Relaxed point defects in FeP2 (Pnnm)

Each is one defect in a periodic cell, named by the atoms that it adds and removes. Nearby atoms may have rearranged, and its site needn't be the most stable one. Unless it was free, the lattice is the bulk crystal's, which may come from another functional.

One Fe vacancy (Fe23P48, charge +1, atomic moments summing to 0.9 μB), loosely relaxed in r2SCAN:
71
Lattice="0 5.6335 -8.1526 0 -5.6335 -8.1526 -9.856 5.6335 0" pbc="T T T"
P -1.581 0.713 -15.115
P -8.277 4.925 -15.114
Fe -0.001 0.003 -13.588
P -4.083 2.082 -13.592
P -5.775 3.556 -13.592
P -1.621 0.735 -12.263
P -8.238 4.904 -12.263
P -3.301 -0.73 -12.236
Fe -7.399 2.819 -12.235
Fe -2.459 2.82 -12.235
P -6.557 6.368 -12.236
P -0.837 -2.085 -10.875
Fe -4.941 0.002 -10.871
Fe -0.001 0.002 -10.871
P -9.02 2.059 -10.871
P -4.095 2.075 -10.891
P -5.763 3.563 -10.892
P -0.838 3.579 -10.871
Fe -4.916 5.637 -10.871
P -9.02 7.723 -10.875
P -1.645 0.722 -9.569
P -8.213 4.917 -9.569
Fe -2.463 -2.812 -9.501
P -3.322 -0.741 -9.531
P -6.557 0.721 -9.49
Fe -7.381 2.824 -9.514
Fe -2.477 2.815 -9.514
P -3.3 4.918 -9.49
P -6.536 6.379 -9.531
Fe -7.395 8.45 -9.501
P -5.763 -2.079 -8.156
P -0.933 -2.051 -8.156
Fe -4.914 0 -8.155
Fe -0.001 0.002 -8.156
P -4.099 2.075 -8.156
P -8.962 2.354 -8.156
P -0.895 3.284 -8.156
P -5.758 3.564 -8.156
Fe -4.944 5.639 -8.156
P -8.924 7.689 -8.156
P -4.095 7.718 -8.156
Fe -2.463 -2.812 -6.811
P -3.322 -0.741 -6.78
P -6.558 0.721 -6.822
Fe -7.381 2.824 -6.798
Fe -2.477 2.815 -6.798
P -3.3 4.918 -6.822
P -6.536 6.379 -6.78
Fe -7.395 8.45 -6.811
P -1.645 0.722 -6.742
P -8.213 4.917 -6.742
P -0.837 -2.085 -5.436
Fe -4.941 0.002 -5.441
Fe -0.001 0.002 -5.44
P -9.02 2.059 -5.441
P -4.095 2.075 -5.42
P -5.763 3.563 -5.42
P -0.838 3.579 -5.441
Fe -4.917 5.637 -5.441
P -9.02 7.723 -5.436
P -3.3 -0.73 -4.076
Fe -7.399 2.819 -4.076
Fe -2.459 2.82 -4.077
P -6.558 6.368 -4.076
P -1.621 0.735 -4.048
P -8.237 4.904 -4.048
Fe -0.001 0.002 -2.724
P -4.083 2.083 -2.72
P -5.775 3.556 -2.719
P -1.58 0.714 -1.196
P -8.278 4.925 -1.196

One P vacancy (Fe24P47, charge +1, atomic moments summing to 2 μB), loosely relaxed in r2SCAN:
71
Lattice="0 5.6335 -8.1526 0 -5.6335 -8.1526 -9.856 5.6335 0" pbc="T T T"
P -8.235 4.873 -14.957
P -1.62 0.723 -14.937
P -4.097 2.088 -13.585
P -5.781 3.552 -13.585
Fe -9.85 5.619 -13.614
P -3.31 -0.739 -12.236
P -1.62 0.728 -12.246
Fe -7.385 2.813 -12.216
Fe -2.464 2.812 -12.245
P -8.226 4.893 -12.236
P -6.556 6.371 -12.241
P -0.821 -2.097 -10.871
Fe -4.941 -0.002 -10.874
P -4.088 2.082 -10.872
P -0.83 3.539 -10.889
Fe -9.85 5.627 -10.878
Fe -4.931 5.638 -10.872
P -9.003 7.707 -10.901
P -9.015 2.075 -10.773
P -5.764 3.553 -10.848
P -1.628 0.756 -9.559
Fe -2.448 -2.811 -9.505
P -3.315 -0.712 -9.539
P -6.561 0.711 -9.469
Fe -2.454 2.823 -9.525
P -8.252 4.9 -9.502
P -3.304 4.904 -9.526
P -6.552 6.362 -9.507
Fe -7.393 8.437 -9.512
Fe -7.381 2.813 -9.43
P -5.763 -2.098 -8.156
P -1.115 -1.849 -8.157
Fe -4.908 -0.019 -8.157
Fe -0.041 -0.004 -8.157
P -4.06 2.069 -8.156
P -5.697 3.559 -8.157
P -0.854 3.552 -8.157
Fe -4.906 5.637 -8.157
Fe -0.041 5.551 -8.157
P -9.015 7.729 -8.157
P -4.084 7.707 -8.157
Fe -7.384 2.813 -6.885
Fe -2.448 -2.811 -6.808
P -3.315 -0.712 -6.774
P -6.562 0.71 -6.844
P -1.628 0.756 -6.755
Fe -2.454 2.823 -6.788
P -8.252 4.902 -6.811
P -3.303 4.904 -6.787
P -6.551 6.362 -6.806
Fe -7.393 8.437 -6.801
P -9.017 2.075 -5.539
P -5.763 3.553 -5.466
P -0.822 -2.097 -5.442
Fe -4.941 -0.001 -5.439
P -4.087 2.082 -5.441
P -0.83 3.539 -5.424
Fe -9.85 5.627 -5.436
Fe -4.931 5.638 -5.442
P -9.003 7.707 -5.412
P -3.31 -0.739 -4.077
P -1.62 0.728 -4.067
Fe -7.385 2.812 -4.098
Fe -2.463 2.812 -4.068
P -8.227 4.894 -4.078
P -6.556 6.371 -4.073
P -4.097 2.087 -2.728
P -5.781 3.552 -2.729
Fe -9.85 5.619 -2.7
P -1.62 0.723 -1.376
P -8.235 4.873 -1.357

One P vacancy (Fe24P47, charge -1), relaxed in r2SCAN:
71
Lattice="0 5.6335 -8.1526 0 -5.6335 -8.1526 -9.856 5.6335 0" pbc="T T T"
P -8.227 4.89 -14.955
P -1.623 0.717 -14.939
Fe -0.004 -0.015 -13.615
P -4.096 2.087 -13.59
P -5.78 3.554 -13.587
Fe -7.394 2.809 -12.275
P -3.308 -0.734 -12.231
P -1.614 0.729 -12.243
Fe -2.461 2.813 -12.247
P -8.231 4.885 -12.244
P -6.559 6.369 -12.235
P -0.815 -2.109 -10.877
Fe -4.933 0 -10.878
P -4.091 2.087 -10.885
P -0.832 3.537 -10.884
P -5.772 3.55 -10.883
Fe -9.855 5.621 -10.878
Fe -4.922 5.635 -10.877
P -9.007 7.703 -10.898
P -9.002 2.083 -10.732
Fe -7.311 2.843 -9.595
Fe -2.449 -2.813 -9.502
P -3.322 -0.706 -9.531
P -1.623 0.747 -9.549
P -6.57 0.771 -9.483
Fe -2.461 2.82 -9.523
P -8.226 4.85 -9.522
P -3.318 4.898 -9.521
P -6.558 6.358 -9.511
Fe -7.39 8.442 -9.502
P -5.769 -2.085 -8.156
P -1.094 -1.87 -8.157
Fe -4.922 -0.003 -8.157
Fe -0.023 -0.026 -8.156
P -4.098 2.097 -8.157
P -5.795 3.532 -8.156
P -0.857 3.546 -8.157
Fe -4.92 5.634 -8.157
Fe -0.041 5.551 -8.157
P -9.008 7.72 -8.157
P -4.094 7.705 -8.157
Fe -2.449 -2.813 -6.812
P -3.322 -0.706 -6.783
P -1.623 0.747 -6.765
P -6.57 0.771 -6.83
Fe -2.461 2.82 -6.791
P -8.226 4.85 -6.791
P -3.319 4.898 -6.792
P -6.558 6.358 -6.802
Fe -7.391 8.442 -6.811
Fe -7.311 2.843 -6.718
P -9.002 2.083 -5.582
P -0.815 -2.109 -5.437
Fe -4.933 0 -5.436
P -4.091 2.087 -5.428
P -0.832 3.537 -5.43
P -5.771 3.55 -5.43
Fe -9.855 5.62 -5.436
Fe -4.923 5.636 -5.436
P -9.007 7.703 -5.415
P -3.307 -0.734 -4.082
P -1.613 0.729 -4.07
Fe -2.461 2.813 -4.066
P -8.231 4.886 -4.069
P -6.559 6.37 -4.078
Fe -7.393 2.809 -4.039
Fe -0.004 -0.015 -2.698
P -4.096 2.086 -2.723
P -5.78 3.554 -2.726
P -1.623 0.717 -1.374
P -8.227 4.89 -1.359

One P vacancy (Fe24P47, charge +2, atomic moments summing to 3 μB), loosely relaxed in r2SCAN:
71
Lattice="0 5.6335 -8.1526 0 -5.6335 -8.1526 -9.856 5.6335 0" pbc="T T T"
P -8.24 4.866 -14.954
P -1.618 0.722 -14.939
P -4.094 2.082 -13.587
P -5.772 3.551 -13.589
Fe -9.847 5.624 -13.608
P -3.308 -0.735 -12.233
P -1.621 0.732 -12.248
Fe -7.384 2.811 -12.215
Fe -2.468 2.813 -12.244
P -8.23 4.892 -12.234
P -6.557 6.368 -12.242
P -0.825 -2.093 -10.876
Fe -4.943 0 -10.869
Fe -0.001 -0.002 -10.873
P -4.082 2.075 -10.87
P -0.836 3.545 -10.887
P -5.741 3.557 -10.878
Fe -4.93 5.636 -10.875
P -9.011 7.712 -10.895
P -9.023 2.073 -10.81
P -1.631 0.756 -9.559
Fe -2.445 -2.814 -9.507
P -3.313 -0.717 -9.536
P -6.561 0.687 -9.472
Fe -7.397 2.818 -9.462
Fe -2.458 2.821 -9.526
P -8.257 4.933 -9.524
P -3.303 4.905 -9.524
P -6.545 6.365 -9.513
Fe -7.385 8.433 -9.519
P -5.757 -2.102 -8.157
P -1.111 -1.851 -8.156
Fe -4.911 -0.02 -8.156
Fe -0.028 -0.003 -8.157
P -4.064 2.07 -8.157
P -0.858 3.547 -8.156
P -5.705 3.557 -8.157
Fe -0.037 5.545 -8.157
Fe -4.919 5.632 -8.156
P -9.008 7.738 -8.157
P -4.079 7.701 -8.157
Fe -7.397 2.818 -6.852
Fe -2.445 -2.814 -6.807
P -3.313 -0.717 -6.777
P -6.561 0.687 -6.842
P -1.631 0.756 -6.755
Fe -2.458 2.821 -6.787
P -8.257 4.933 -6.79
P -3.303 4.905 -6.789
P -6.545 6.365 -6.801
Fe -7.385 8.433 -6.795
P -9.022 2.073 -5.503
P -0.825 -2.093 -5.437
Fe -4.943 0 -5.444
Fe -0.001 -0.002 -5.44
P -4.082 2.075 -5.443
P -0.836 3.545 -5.426
P -5.741 3.557 -5.435
Fe -4.93 5.636 -5.438
P -9.011 7.712 -5.419
P -3.308 -0.735 -4.08
P -1.621 0.732 -4.066
Fe -7.384 2.81 -4.098
Fe -2.468 2.813 -4.07
P -8.23 4.892 -4.079
P -6.557 6.369 -4.072
P -4.093 2.082 -2.726
P -5.772 3.551 -2.724
Fe -9.847 5.624 -2.705
P -1.618 0.722 -1.374
P -8.24 4.867 -1.359

One interstitial Fe atom (Fe25P48, charge +2), loosely relaxed in r2SCAN:
73
Lattice="0 5.6335 -8.1526 0 -5.6335 -8.1526 -9.856 5.6335 0" pbc="T T T"
P -8.365 4.759 -14.985
P -1.649 0.733 -14.937
Fe -0.011 -0.022 -13.583
P -4.098 2.078 -13.599
P -5.785 3.543 -13.595
P -3.288 -0.745 -12.255
P -1.625 0.728 -12.238
Fe -7.404 2.805 -12.23
Fe -2.463 2.811 -12.238
P -8.246 4.884 -12.24
P -6.571 6.351 -12.191
P -0.851 -2.089 -10.866
Fe -4.9 -0.011 -10.905
Fe -0.01 -0.017 -10.87
P -9.037 2.069 -10.887
P -4.066 2.099 -10.914
P -0.853 3.535 -10.885
P -5.772 3.565 -10.912
Fe -4.941 5.629 -10.873
P -9.034 7.69 -10.88
P -6.272 0.948 -9.698
Fe -2.486 -2.816 -9.513
P -3.302 -0.74 -9.517
P -1.634 0.733 -9.52
Fe -7.384 2.819 -9.513
Fe -2.479 2.809 -9.521
P -8.249 4.905 -9.511
P -3.314 4.896 -9.517
P -6.554 6.359 -9.504
Fe -7.421 8.42 -9.515
P -5.797 -2.085 -8.154
P -0.907 -2.043 -8.154
Fe -4.928 0.011 -8.154
Fe -0.023 -0.007 -8.153
Fe -7.55 0.646 -8.155
P -9.076 2.139 -8.153
P -4.078 2.11 -8.153
P -0.879 3.53 -8.154
P -5.759 3.586 -8.153
Fe -4.935 5.631 -8.154
Fe -0.094 5.612 -8.153
P -9.045 7.686 -8.153
P -4.107 7.72 -8.154
Fe -2.485 -2.817 -6.794
P -3.302 -0.74 -6.79
P -1.634 0.732 -6.786
Fe -7.385 2.819 -6.793
Fe -2.478 2.808 -6.786
P -8.25 4.904 -6.795
P -3.314 4.896 -6.79
P -6.554 6.359 -6.803
Fe -7.42 8.42 -6.792
P -6.276 0.944 -6.608
P -0.851 -2.089 -5.44
Fe -4.901 -0.011 -5.403
Fe -0.009 -0.017 -5.437
P -9.038 2.069 -5.421
P -4.066 2.098 -5.394
P -0.853 3.535 -5.423
P -5.771 3.564 -5.396
Fe -4.942 5.63 -5.435
P -9.034 7.69 -5.427
P -3.288 -0.745 -4.053
P -1.625 0.728 -4.069
Fe -7.404 2.805 -4.078
Fe -2.463 2.811 -4.07
P -8.246 4.884 -4.065
P -6.571 6.35 -4.115
Fe -0.012 -0.022 -2.724
P -4.098 2.079 -2.708
P -5.785 3.544 -2.712
P -1.649 0.734 -1.37
P -8.364 4.759 -1.322

One interstitial Fe atom (Fe25P48, charge +4, atomic moments summing to 2.1 μB), loosely relaxed in r2SCAN:
73
Lattice="0 5.6335 -8.1526 0 -5.6335 -8.1526 -9.856 5.6335 0" pbc="T T T"
P -1.677 0.746 -14.928
P -8.331 4.74 -14.907
Fe -0.016 -0.026 -13.621
P -4.097 2.075 -13.596
P -5.776 3.539 -13.585
P -3.289 -0.752 -12.256
P -1.63 0.724 -12.235
Fe -7.407 2.803 -12.225
Fe -2.459 2.807 -12.238
P -8.245 4.882 -12.228
P -6.571 6.351 -12.191
P -0.855 -2.085 -10.869
Fe -4.905 -0.016 -10.901
Fe -0.011 -0.019 -10.878
P -9.04 2.077 -10.899
P -4.066 2.093 -10.915
P -0.854 3.523 -10.887
P -5.764 3.566 -10.915
Fe -4.937 5.63 -10.873
P -9.032 7.681 -10.884
P -6.271 0.954 -9.7
Fe -2.487 -2.809 -9.51
P -3.311 -0.737 -9.518
P -1.637 0.73 -9.522
Fe -7.38 2.815 -9.508
Fe -2.476 2.807 -9.52
P -8.247 4.913 -9.518
P -3.321 4.887 -9.509
P -6.548 6.357 -9.507
Fe -7.414 8.421 -9.523
P -5.795 -2.096 -8.153
P -0.937 -2.02 -8.153
Fe -4.964 0.008 -8.154
Fe -0.021 -0.006 -8.153
Fe -7.623 0.641 -8.154
P -4.085 2.109 -8.154
P -9.048 2.272 -8.153
P -0.875 3.465 -8.154
P -5.751 3.594 -8.153
Fe -4.938 5.634 -8.154
Fe -0.042 5.622 -8.154
P -9.018 7.676 -8.154
P -4.109 7.72 -8.153
Fe -2.487 -2.809 -6.797
P -3.311 -0.737 -6.789
P -1.637 0.73 -6.785
Fe -7.38 2.815 -6.799
Fe -2.476 2.807 -6.788
P -8.247 4.913 -6.789
P -3.321 4.887 -6.798
P -6.548 6.357 -6.8
Fe -7.414 8.421 -6.785
P -6.271 0.953 -6.607
P -0.855 -2.085 -5.438
Fe -4.905 -0.015 -5.406
Fe -0.011 -0.019 -5.428
P -9.04 2.077 -5.408
P -4.066 2.094 -5.393
P -0.854 3.523 -5.42
P -5.764 3.566 -5.392
Fe -4.937 5.63 -5.434
P -9.032 7.682 -5.424
P -3.289 -0.752 -4.051
P -1.63 0.724 -4.072
Fe -7.407 2.803 -4.082
Fe -2.459 2.807 -4.069
P -8.245 4.882 -4.079
P -6.571 6.351 -4.116
Fe -0.017 -0.026 -2.686
P -4.097 2.075 -2.711
P -5.776 3.539 -2.722
P -1.677 0.746 -1.379
P -8.331 4.74 -1.4

One interstitial Fe atom (Fe25P48, charge +3, atomic moments summing to 1 μB), relaxed in r2SCAN:
73
Lattice="0 5.6335 -8.1526 0 -5.6335 -8.1526 -9.856 5.6335 0" pbc="T T T"
P -1.645 0.73 -14.936
P -8.362 4.748 -14.921
Fe -0.009 -0.02 -13.584
P -4.096 2.073 -13.597
P -5.778 3.539 -13.588
P -3.288 -0.748 -12.255
P -1.628 0.728 -12.233
Fe -7.404 2.803 -12.225
Fe -2.462 2.809 -12.238
P -8.244 4.883 -12.225
P -6.571 6.351 -12.187
P -0.853 -2.087 -10.868
Fe -4.904 -0.016 -10.904
Fe -0.009 -0.017 -10.868
P -9.038 2.072 -10.899
P -4.065 2.095 -10.912
P -0.854 3.533 -10.886
P -5.767 3.562 -10.911
Fe -4.939 5.628 -10.871
P -9.034 7.689 -10.88
P -6.278 0.942 -9.705
Fe -2.484 -2.818 -9.513
P -3.308 -0.74 -9.518
P -1.637 0.733 -9.519
Fe -7.385 2.809 -9.506
Fe -2.477 2.809 -9.52
P -8.248 4.909 -9.513
P -3.312 4.893 -9.514
P -6.551 6.359 -9.504
Fe -7.416 8.426 -9.52
P -5.795 -2.092 -8.153
P -0.929 -2.027 -8.154
Fe -4.952 0.009 -8.154
Fe -0.023 -0.004 -8.153
Fe -7.6 0.632 -8.154
P -4.081 2.11 -8.153
P -9.075 2.213 -8.154
P -0.876 3.53 -8.154
P -5.757 3.591 -8.154
Fe -4.936 5.633 -8.154
Fe -0.054 5.615 -8.153
P -9.039 7.693 -8.153
P -4.104 7.718 -8.153
Fe -2.484 -2.818 -6.794
P -3.308 -0.74 -6.789
P -1.637 0.733 -6.788
Fe -7.385 2.809 -6.801
Fe -2.477 2.809 -6.787
P -8.248 4.909 -6.794
P -3.312 4.893 -6.793
P -6.552 6.359 -6.803
Fe -7.416 8.426 -6.787
P -6.278 0.942 -6.602
P -0.853 -2.087 -5.439
Fe -4.904 -0.016 -5.403
Fe -0.009 -0.016 -5.439
P -9.038 2.072 -5.409
P -4.065 2.095 -5.396
P -0.854 3.533 -5.421
P -5.767 3.562 -5.396
Fe -4.94 5.628 -5.436
P -9.034 7.689 -5.427
P -3.288 -0.748 -4.052
P -1.628 0.728 -4.074
Fe -7.404 2.804 -4.082
Fe -2.462 2.81 -4.069
P -8.244 4.883 -4.082
P -6.571 6.351 -4.12
Fe -0.009 -0.02 -2.723
P -4.096 2.073 -2.71
P -5.778 3.539 -2.72
P -1.645 0.73 -1.371
P -8.363 4.748 -1.386

One interstitial P atom (Fe24P49, charge +3), loosely relaxed in r2SCAN:
73
Lattice="0 5.6335 -8.1526 0 -5.6335 -8.1526 -9.856 5.6335 0" pbc="T T T"
P -1.663 0.752 -14.968
P -8.622 4.433 -14.967
P -4.1 2.097 -13.606
P -5.78 3.562 -13.604
Fe -9.824 5.658 -13.568
P -3.315 -0.721 -12.254
Fe -7.4 2.827 -12.264
Fe -2.48 2.838 -12.251
P -1.647 0.757 -12.229
P -8.223 4.904 -12.179
P -6.553 6.382 -12.222
P -0.857 -2.06 -10.89
Fe -4.934 0.019 -10.891
Fe -0.007 0.015 -10.879
P -9.029 2.092 -10.936
P -4.098 2.098 -10.901
P -5.759 3.573 -10.913
P -0.858 3.573 -10.892
Fe -4.934 5.653 -10.891
P -9.03 7.726 -10.847
P -3.309 -0.718 -9.55
P -6.553 0.748 -9.56
Fe -2.48 -2.796 -9.53
P -1.64 0.757 -9.537
Fe -7.381 2.847 -9.541
Fe -2.474 2.839 -9.529
P -8.227 4.928 -9.533
P -3.315 4.914 -9.527
P -6.545 6.391 -9.524
Fe -7.4 8.46 -9.518
P -9.084 2.241 -8.409
P -5.781 -2.071 -8.178
P -0.926 -2.01 -8.184
Fe -9.823 0.025 -8.213
Fe -4.926 0.012 -8.185
Fe -0.017 0.007 -8.18
P -4.076 2.112 -8.199
P -0.868 3.525 -8.201
P -5.762 3.586 -8.223
Fe -4.937 5.646 -8.179
P -9.021 7.675 -8.225
P -4.1 7.731 -8.175
Fe -2.466 -2.799 -6.815
P -3.306 -0.721 -6.815
P -1.637 0.753 -6.814
P -8.378 0.878 -6.814
P -6.231 0.944 -6.815
Fe -7.413 2.824 -6.817
Fe -2.467 2.838 -6.815
P -8.268 4.914 -6.815
P -3.313 4.917 -6.814
P -6.551 6.34 -6.814
Fe -7.423 8.405 -6.815
P -0.926 -2.009 -5.445
Fe -4.926 0.012 -5.445
Fe -0.017 0.007 -5.449
P -4.076 2.112 -5.43
P -0.868 3.524 -5.428
P -5.762 3.585 -5.407
Fe -4.937 5.645 -5.45
P -9.02 7.675 -5.404
P -9.086 2.241 -5.22
P -3.31 -0.718 -4.078
P -1.64 0.757 -4.091
Fe -7.381 2.847 -4.088
Fe -2.472 2.838 -4.099
P -8.227 4.927 -4.095
P -6.545 6.391 -4.105
Fe -0.007 0.015 -2.75
P -4.097 2.098 -2.728
P -5.76 3.572 -2.718
P -1.646 0.757 -1.398
P -8.223 4.904 -1.449

One interstitial P atom (Fe24P49, charge +4, atomic moments summing to 1.1 μB), loosely relaxed in r2SCAN:
73
Lattice="0 5.6335 -8.1526 0 -5.6335 -8.1526 -9.856 5.6335 0" pbc="T T T"
P -1.652 0.749 -14.968
P -8.619 4.434 -14.967
P -4.098 2.095 -13.608
P -5.781 3.561 -13.606
Fe -9.819 5.664 -13.56
P -3.314 -0.719 -12.254
P -1.645 0.755 -12.226
Fe -7.397 2.826 -12.249
Fe -2.48 2.837 -12.244
P -8.225 4.904 -12.17
P -6.555 6.376 -12.224
P -0.855 -2.054 -10.89
Fe -4.935 0.018 -10.89
Fe -0.006 0.018 -10.858
P -9.033 2.088 -10.942
P -4.097 2.093 -10.901
P -5.757 3.577 -10.912
P -0.856 3.579 -10.891
Fe -4.935 5.652 -10.892
P -9.033 7.722 -10.841
P -3.309 -0.719 -9.55
P -6.555 0.743 -9.559
Fe -2.479 -2.797 -9.537
P -1.643 0.758 -9.533
Fe -7.383 2.844 -9.548
Fe -2.475 2.84 -9.537
P -8.225 4.929 -9.528
P -3.314 4.915 -9.527
P -6.544 6.389 -9.525
Fe -7.397 8.459 -9.534
P -9.084 2.245 -8.401
P -5.781 -2.073 -8.175
P -0.929 -2.006 -8.183
Fe -9.819 0.031 -8.222
Fe -4.925 0.011 -8.178
Fe -0.018 0.009 -8.17
P -4.074 2.11 -8.197
P -0.87 3.527 -8.2
P -5.763 3.585 -8.22
Fe -4.938 5.643 -8.172
P -9.022 7.677 -8.223
P -4.098 7.728 -8.173
Fe -2.464 -2.8 -6.814
P -3.303 -0.723 -6.814
P -1.64 0.758 -6.814
P -8.377 0.87 -6.815
P -6.233 0.944 -6.815
Fe -7.423 2.82 -6.815
Fe -2.469 2.839 -6.814
P -8.266 4.913 -6.814
P -3.308 4.918 -6.814
P -6.552 6.343 -6.814
Fe -7.424 8.403 -6.815
Fe -4.925 0.011 -5.452
Fe -0.018 0.009 -5.458
Fe -4.938 5.643 -5.456
P -0.93 -2.006 -5.446
P -4.075 2.11 -5.431
P -0.87 3.528 -5.429
P -5.763 3.585 -5.409
P -9.022 7.677 -5.406
P -9.085 2.245 -5.229
P -3.31 -0.718 -4.078
P -1.643 0.758 -4.095
Fe -7.384 2.844 -4.082
Fe -2.474 2.84 -4.092
P -8.225 4.929 -4.101
P -6.543 6.389 -4.104
Fe -0.006 0.018 -2.771
P -4.097 2.093 -2.727
P -5.757 3.576 -2.718
P -8.225 4.904 -1.459
P -1.645 0.755 -1.403

Fe in place of one P atom (Fe25P47, charge +1, atomic moments summing to 4.1 μB), loosely relaxed in r2SCAN:
72
Lattice="0 5.6335 -8.1526 0 -5.6335 -8.1526 -9.856 5.6335 0" pbc="T T T"
P -1.62 0.708 -14.942
P -8.223 4.876 -14.946
Fe -0.002 -0.01 -13.611
P -4.093 2.084 -13.589
P -5.774 3.552 -13.595
Fe -7.39 2.81 -12.253
P -3.308 -0.738 -12.239
P -1.622 0.728 -12.243
Fe -2.465 2.813 -12.243
P -8.229 4.892 -12.243
P -6.554 6.368 -12.236
P -0.833 -2.083 -10.903
Fe -4.934 -0.002 -10.88
P -4.092 2.08 -10.883
P -0.836 3.539 -10.882
P -5.766 3.553 -10.885
Fe -9.855 5.63 -10.879
Fe -4.923 5.633 -10.877
P -9.008 7.71 -10.888
P -9.017 2.083 -10.821
Fe -7.369 2.825 -9.552
Fe -2.441 -2.818 -9.51
P -3.322 -0.715 -9.535
P -6.554 0.743 -9.504
P -1.627 0.752 -9.548
Fe -2.467 2.816 -9.526
P -8.226 4.893 -9.534
P -3.319 4.89 -9.52
P -6.546 6.366 -9.519
Fe -7.386 8.442 -9.515
P -5.764 -2.089 -8.16
P -1.068 -1.858 -8.152
Fe -4.927 -0.005 -8.16
Fe -0.012 0.012 -8.161
P -4.093 2.084 -8.16
Fe -9.229 2.187 -8.194
P -5.776 3.542 -8.16
P -0.866 3.519 -8.16
Fe -0.01 5.549 -8.159
Fe -4.923 5.632 -8.16
P -9 7.72 -8.162
P -4.086 7.704 -8.16
Fe -2.45 -2.818 -6.806
P -3.323 -0.714 -6.784
P -6.559 0.744 -6.819
P -1.628 0.752 -6.772
Fe -7.37 2.823 -6.771
Fe -2.467 2.816 -6.794
P -8.227 4.889 -6.789
P -3.318 4.891 -6.8
P -6.548 6.364 -6.803
Fe -7.387 8.441 -6.807
P -9.018 2.08 -5.509
P -0.834 -2.086 -5.42
Fe -4.934 -0.001 -5.44
P -4.094 2.081 -5.438
P -0.835 3.54 -5.438
P -5.769 3.553 -5.441
Fe -9.854 5.628 -5.441
Fe -4.924 5.634 -5.444
P -9.01 7.708 -5.438
P -3.308 -0.738 -4.083
P -1.622 0.729 -4.078
Fe -7.389 2.811 -4.07
Fe -2.464 2.812 -4.075
P -8.229 4.892 -4.077
P -6.554 6.368 -4.085
Fe -0.003 -0.008 -2.707
P -4.091 2.082 -2.729
P -5.772 3.55 -2.727
P -1.62 0.705 -1.374
P -8.225 4.878 -1.372

Fe in place of one P atom (Fe25P47, charge +3, atomic moments summing to 4.2 μB), loosely relaxed in r2SCAN:
72
Lattice="0 5.6335 -8.1526 0 -5.6335 -8.1526 -9.856 5.6335 0" pbc="T T T"
P -1.655 0.723 -14.906
P -8.192 4.863 -14.921
P -4.094 2.081 -13.572
P -5.759 3.553 -13.593
Fe -9.849 5.617 -13.635
P -3.31 -0.736 -12.23
P -1.621 0.733 -12.238
Fe -7.381 2.822 -12.234
Fe -2.458 2.818 -12.228
P -8.219 4.91 -12.239
P -6.546 6.377 -12.238
P -0.828 -2.057 -10.894
Fe -4.934 -0.005 -10.87
P -8.968 2.096 -10.934
P -4.091 2.078 -10.878
P -0.834 3.543 -10.877
P -5.76 3.56 -10.872
Fe -9.845 5.64 -10.883
Fe -4.924 5.638 -10.867
P -9 7.718 -10.897
Fe -2.4 -2.818 -9.483
P -3.301 -0.721 -9.524
P -6.546 0.725 -9.478
P -1.626 0.753 -9.539
Fe -7.38 2.819 -9.477
Fe -2.468 2.817 -9.523
P -8.242 4.911 -9.502
P -3.329 4.877 -9.51
P -6.547 6.367 -9.512
Fe -7.385 8.442 -9.515
Fe -9.515 2.125 -8.692
P -5.748 -2.095 -8.163
Fe -4.906 -0.013 -8.155
P -4.078 2.067 -8.155
P -0.875 3.471 -8.171
P -5.728 3.559 -8.18
Fe -4.919 5.626 -8.156
P -8.988 7.721 -8.169
P -1.01 -1.867 -8.074
Fe -0.024 0.049 -8.144
Fe -0.036 5.516 -8.07
P -4.074 7.705 -8.149
Fe -7.442 2.802 -6.907
Fe -2.474 -2.812 -6.778
P -3.315 -0.725 -6.77
P -6.535 0.698 -6.824
P -1.637 0.752 -6.761
Fe -2.465 2.817 -6.788
P -8.255 4.939 -6.803
P -3.319 4.887 -6.783
P -6.541 6.365 -6.802
Fe -7.378 8.438 -6.799
P -9.038 2.087 -5.529
P -5.776 3.553 -5.456
P -9 7.708 -5.468
P -0.84 -2.078 -5.424
Fe -4.93 0.002 -5.432
P -4.09 2.076 -5.446
P -0.84 3.533 -5.444
Fe -9.849 5.638 -5.412
Fe -4.939 5.63 -5.443
P -3.303 -0.737 -4.066
P -1.618 0.735 -4.058
Fe -7.387 2.818 -4.112
Fe -2.456 2.813 -4.064
P -8.219 4.904 -4.067
P -6.544 6.373 -4.072
P -4.079 2.084 -2.713
P -5.767 3.554 -2.718
Fe -9.833 5.652 -2.633
P -1.637 0.701 -1.339
P -8.199 4.877 -1.324
